Relaxed structures: F-43m BeS(111)B on R-3 CrI3(0001)

4 cells of BeS(111)B on 1 of CrI3(0001), with [1-10] along [11-20]; the film is strained by +0.2% and +0.2% in the plane and +0.0% along its normal. The learned potential PET-MAD placed the film on the substrate, for up to three pairs of terminations. DFT then relaxed up to 6 Å on each side of the interface, with the rest of the substrate held and the rest of the film rigid, and the same atoms of each slab alone.

The interface (32 Be, 8 Cr, 24 I and 32 S atoms), relaxed in r2SCAN+rVV10:
96
Lattice="6.8912 0 0 3.4456 5.9679 0 0 0 60.48" pbc="T T F"
I 2.23 0.103 7.063
I 5.687 1.88 7.063
I 2.42 3.985 7.063
Cr 0 0 8.631
Cr 3.446 1.989 8.62
I 4.65 0.109 10.188
I 1.216 1.886 10.188
I 4.471 3.972 10.188
I 5.865 1.996 13.725
I 9.121 4.082 13.725
I 5.687 5.858 13.725
Cr 0 0 15.282
Cr 6.891 3.979 15.293
I 7.917 1.983 16.85
I 4.65 4.088 16.85
I 8.107 5.865 16.85
I 2.42 0.006 20.387
I 5.676 2.092 20.387
I 2.241 3.869 20.387
Cr 6.891 3.979 21.944
Cr 3.446 1.989 21.955
I 8.095 2.099 23.512
I 4.661 3.876 23.512
I 7.917 5.962 23.512
I 2.23 0.095 27.055
I 5.672 1.897 27.054
I 2.417 3.983 27.056
Cr 6.872 0.025 28.612
Cr 3.43 1.968 28.617
I 4.673 0.131 30.188
I 1.21 1.872 30.178
I 4.482 3.989 30.209
Be 3.912 3.982 32.822
S 3.861 0.004 33.647
S 2.229 3.038 33.581
S 5.554 3.01 33.62
S 3.873 5.904 33.587
Be 7.343 1.993 34.235
Be 3.879 1.911 34.413
Be 5.666 5.016 34.419
Be 8.971 5.026 34.402
S 7.328 1.997 36.375
S 3.875 1.999 36.496
S 5.595 4.98 36.498
S 9.045 4.982 36.489
Be 2.151 1.004 37.161
Be 5.603 1.005 37.156
Be 3.873 3.987 37.174
Be 7.323 3.984 37.157
S 2.153 1.003 39.267
S 5.599 1.003 39.267
S 3.876 3.987 39.267
S 7.322 3.987 39.267
Be 0.431 0.008 39.969
Be 3.876 0.008 39.969
Be 2.153 2.992 39.969
Be 5.599 2.992 39.969
S 0.431 0.008 42.076
S 3.876 0.008 42.076
S 2.153 2.992 42.076
S 5.599 2.992 42.076
Be 3.876 1.998 42.779
Be 7.322 1.998 42.779
Be 5.599 4.982 42.779
Be 9.044 4.982 42.779
S 3.876 1.998 44.886
S 7.322 1.998 44.886
S 5.599 4.982 44.886
S 9.044 4.982 44.886
Be 2.153 1.003 45.589
Be 5.599 1.003 45.589
Be 3.876 3.987 45.589
Be 7.322 3.987 45.589
S 2.153 1.003 47.696
S 5.599 1.003 47.696
S 3.876 3.987 47.696
S 7.322 3.987 47.696
Be 0.431 0.008 48.398
Be 3.876 0.008 48.398
Be 2.153 2.992 48.398
Be 5.599 2.992 48.398
S 0.434 0.006 50.49
S 3.88 0.002 50.498
S 2.151 2.991 50.499
S 5.605 2.993 50.498
Be 3.88 1.995 51.142
Be 7.323 1.995 51.231
Be 5.604 4.978 51.229
Be 9.046 4.978 51.23
S 3.879 2.001 53.311
S 7.32 2.07 53.334
S 8.983 4.948 53.332
S 5.66 4.951 53.332
Be 5.692 0.948 53.419
Be 2.059 0.954 53.416
Be 3.875 4.099 53.415

The slab of R-3 CrI3(0001) alone (8 Cr and 24 I atoms), relaxed in r2SCAN+rVV10:
32
Lattice="6.8912 0 0 3.4456 5.9679 0 0 0 38.4" pbc="T T F"
I 2.23 0.103 7.645
I 5.687 1.88 7.645
I 2.42 3.985 7.645
Cr 0 0 9.213
Cr 3.446 1.989 9.202
I 4.65 0.109 10.77
I 1.216 1.886 10.77
I 4.471 3.972 10.77
I 5.865 1.996 14.307
I 9.121 4.082 14.307
I 5.687 5.858 14.307
Cr 0 0 15.864
Cr 6.891 3.979 15.875
I 7.917 1.983 17.432
I 4.65 4.088 17.432
I 8.107 5.865 17.432
I 2.42 0.006 20.968
I 5.676 2.092 20.968
I 2.241 3.869 20.968
Cr 3.446 1.989 22.537
Cr 6.891 3.979 22.525
I 8.095 2.099 24.093
I 4.661 3.876 24.093
I 7.917 5.962 24.093
I 2.23 0.103 27.63
I 5.687 1.88 27.63
I 2.42 3.985 27.63
Cr 0 0 29.198
Cr 3.446 1.989 29.187
I 4.65 0.109 30.755
I 1.216 1.886 30.755
I 4.471 3.972 30.755

The strained slab of F-43m BeS(111)B alone (32 Be and 32 S atoms), relaxed in r2SCAN+rVV10:
64
Lattice="6.8912 0 0 3.4456 5.9679 0 0 0 33.6" pbc="T T F"
Be 3.869 3.991 6.68
S 3.869 0.013 7.102
S 2.182 3.017 7.093
S 5.556 3.017 7.093
S 3.869 5.939 7.092
Be 7.314 2.001 7.825
Be 3.869 1.884 7.91
Be 5.693 5.044 7.91
Be 8.935 5.044 7.91
S 7.316 2.001 9.926
S 3.87 2 9.997
S 5.594 4.986 9.997
S 9.038 4.986 9.997
Be 2.152 1.004 10.675
Be 5.589 1.004 10.675
Be 3.871 3.991 10.679
Be 7.316 3.996 10.675
S 2.15 1.006 12.778
S 5.596 1.006 12.778
S 3.873 3.99 12.778
S 7.318 3.99 12.778
Be 0.427 0.011 13.48
Be 3.873 0.011 13.48
Be 2.15 2.995 13.48
Be 5.596 2.995 13.48
S 0.427 0.011 15.588
S 3.873 0.011 15.588
S 2.15 2.995 15.588
S 5.596 2.995 15.588
Be 3.873 2.001 16.29
Be 7.318 2.001 16.29
Be 5.596 4.985 16.29
Be 9.041 4.985 16.29
S 3.873 2.001 18.397
S 7.318 2.001 18.397
S 5.596 4.985 18.397
S 9.041 4.985 18.397
Be 2.15 1.006 19.1
Be 5.596 1.006 19.1
Be 3.873 3.99 19.1
Be 7.318 3.99 19.1
S 2.15 1.006 21.207
S 5.596 1.006 21.207
S 3.873 3.99 21.207
S 7.318 3.99 21.207
Be 0.427 0.011 21.909
Be 3.873 0.011 21.909
Be 2.15 2.995 21.909
Be 5.596 2.995 21.909
S 0.431 0.009 24.002
S 3.876 0.005 24.009
S 2.148 2.994 24.011
S 5.602 2.996 24.009
Be 3.876 1.998 24.653
Be 7.32 1.998 24.742
Be 5.601 4.981 24.74
Be 9.042 4.982 24.741
S 3.876 2.004 26.822
S 7.317 2.073 26.845
S 5.656 4.954 26.843
S 8.98 4.951 26.843
Be 2.056 0.957 26.927
Be 5.689 0.951 26.93
Be 3.872 4.102 26.927

The interface (32 Be, 8 Cr, 24 I and 32 S atoms), relaxed in r2SCAN+rVV10:
96
Lattice="6.8912 0 0 3.4456 5.9679 0 0 0 64" pbc="T T F"
I 2.23 0.103 7.449
I 5.687 1.88 7.449
I 2.42 3.985 7.449
Cr 0 0 9.017
Cr 3.446 1.989 9.006
I 4.65 0.109 10.574
I 1.216 1.886 10.574
I 4.471 3.972 10.574
I 5.865 1.996 14.111
I 9.121 4.082 14.111
I 5.687 5.858 14.111
Cr 0 0 15.668
Cr 6.891 3.979 15.679
I 7.917 1.983 17.236
I 4.65 4.088 17.236
I 8.107 5.865 17.236
I 2.42 0.006 20.773
I 5.676 2.092 20.773
I 2.241 3.869 20.773
Cr 3.446 1.989 22.341
Cr 6.891 3.979 22.329
I 8.095 2.099 23.898
I 4.661 3.876 23.898
I 7.917 5.962 23.898
I 2.23 0.102 27.433
I 5.684 1.88 27.432
I 2.427 3.985 27.433
Cr 6.891 0.005 29
Cr 3.442 1.988 28.992
I 4.648 0.107 30.548
I 1.21 1.887 30.544
I 4.464 3.975 30.586
S 8.112 4.071 33.943
S 2.965 1.058 33.955
S 6.378 1.058 33.954
Be 4.67 0.073 34.724
Be 1.226 0.506 34.779
Be 2.571 2.843 34.772
Be 6.767 2.842 34.776
S 1.223 0.059 36.811
S 4.669 0.076 36.839
S 2.961 3.071 36.806
S 6.375 3.072 36.807
Be 4.668 2.046 37.505
Be 1.222 2.068 37.518
Be 2.927 5.06 37.507
Be 6.409 5.061 37.507
S 1.223 2.067 39.618
S 4.668 2.067 39.618
S 2.946 5.051 39.618
S 6.391 5.051 39.618
Be 2.946 1.072 40.321
Be 6.391 1.072 40.321
Be 4.668 4.056 40.321
Be 8.114 4.056 40.321
S 2.946 1.072 42.428
S 6.391 1.072 42.428
S 4.668 4.056 42.428
S 8.114 4.056 42.428
Be 1.223 0.078 43.131
Be 4.668 0.078 43.131
Be 2.946 3.062 43.131
Be 6.391 3.062 43.131
S 1.223 0.078 45.238
S 4.668 0.078 45.238
S 2.946 3.062 45.238
S 6.391 3.062 45.238
Be 1.223 2.067 45.94
Be 4.668 2.067 45.94
Be 2.946 5.051 45.94
Be 6.391 5.051 45.94
S 1.223 2.067 48.047
S 4.668 2.067 48.047
S 2.946 5.051 48.047
S 6.391 5.051 48.047
Be 2.946 1.072 48.75
Be 6.391 1.072 48.75
Be 4.668 4.056 48.75
Be 8.114 4.056 48.75
S 2.95 1.07 50.875
S 6.394 1.07 50.875
S 4.673 4.056 50.865
S 8.118 4.057 50.874
Be 1.226 0.076 51.535
Be 4.672 0.076 51.513
Be 2.95 3.06 51.532
Be 6.395 3.06 51.533
S 1.227 0.113 53.69
S 2.918 3.041 53.684
S 6.426 3.041 53.683
S 4.673 0.076 53.75
Be 4.671 2.118 53.962
Be 2.995 5.022 53.959
Be 6.35 5.022 53.962
Be 1.227 2.071 54.691
S 1.228 2.086 56.564

The strained slab of F-43m BeS(111)B alone (32 Be and 32 S atoms), relaxed in r2SCAN+rVV10:
64
Lattice="6.8912 0 0 3.4456 5.9679 0 0 0 35.84" pbc="T T F"
S 2.959 1.067 6.611
S 6.371 1.067 6.611
S 8.111 4.079 6.611
Be 4.665 0.082 7.387
Be 1.219 0.518 7.439
Be 2.565 2.847 7.438
Be 6.766 2.847 7.439
S 1.221 0.063 9.471
S 4.667 0.081 9.502
S 2.959 3.074 9.471
S 6.374 3.074 9.472
Be 4.666 2.05 10.169
Be 1.221 2.07 10.182
Be 2.926 5.065 10.169
Be 6.408 5.065 10.169
S 1.223 2.07 12.281
S 4.668 2.07 12.281
S 2.946 5.053 12.281
S 6.391 5.053 12.281
Be 2.946 1.075 12.984
Be 6.391 1.075 12.984
Be 4.668 4.059 12.984
Be 8.114 4.059 12.984
S 2.946 1.075 15.091
S 6.391 1.075 15.091
S 4.668 4.059 15.091
S 8.114 4.059 15.091
Be 1.223 0.08 15.794
Be 4.668 0.08 15.794
Be 2.946 3.064 15.794
Be 6.391 3.064 15.794
S 1.223 0.08 17.901
S 4.668 0.08 17.901
S 2.946 3.064 17.901
S 6.391 3.064 17.901
Be 1.223 2.07 18.603
Be 4.668 2.07 18.603
Be 2.946 5.053 18.603
Be 6.391 5.053 18.603
S 1.223 2.07 20.71
S 4.668 2.07 20.71
S 2.946 5.053 20.71
S 6.391 5.053 20.71
Be 2.946 1.075 21.413
Be 6.391 1.075 21.413
Be 4.668 4.059 21.413
Be 8.114 4.059 21.413
S 2.95 1.073 23.538
S 6.394 1.072 23.538
S 4.673 4.058 23.528
S 8.118 4.06 23.537
Be 1.226 0.079 24.198
Be 4.672 0.079 24.176
Be 2.95 3.063 24.195
Be 6.395 3.062 24.195
S 2.918 3.044 26.347
S 6.427 3.044 26.346
S 1.228 0.116 26.353
S 4.673 0.078 26.413
Be 4.671 2.121 26.625
Be 2.995 5.024 26.622
Be 6.35 5.024 26.625
Be 1.227 2.074 27.354
S 1.228 2.088 29.227
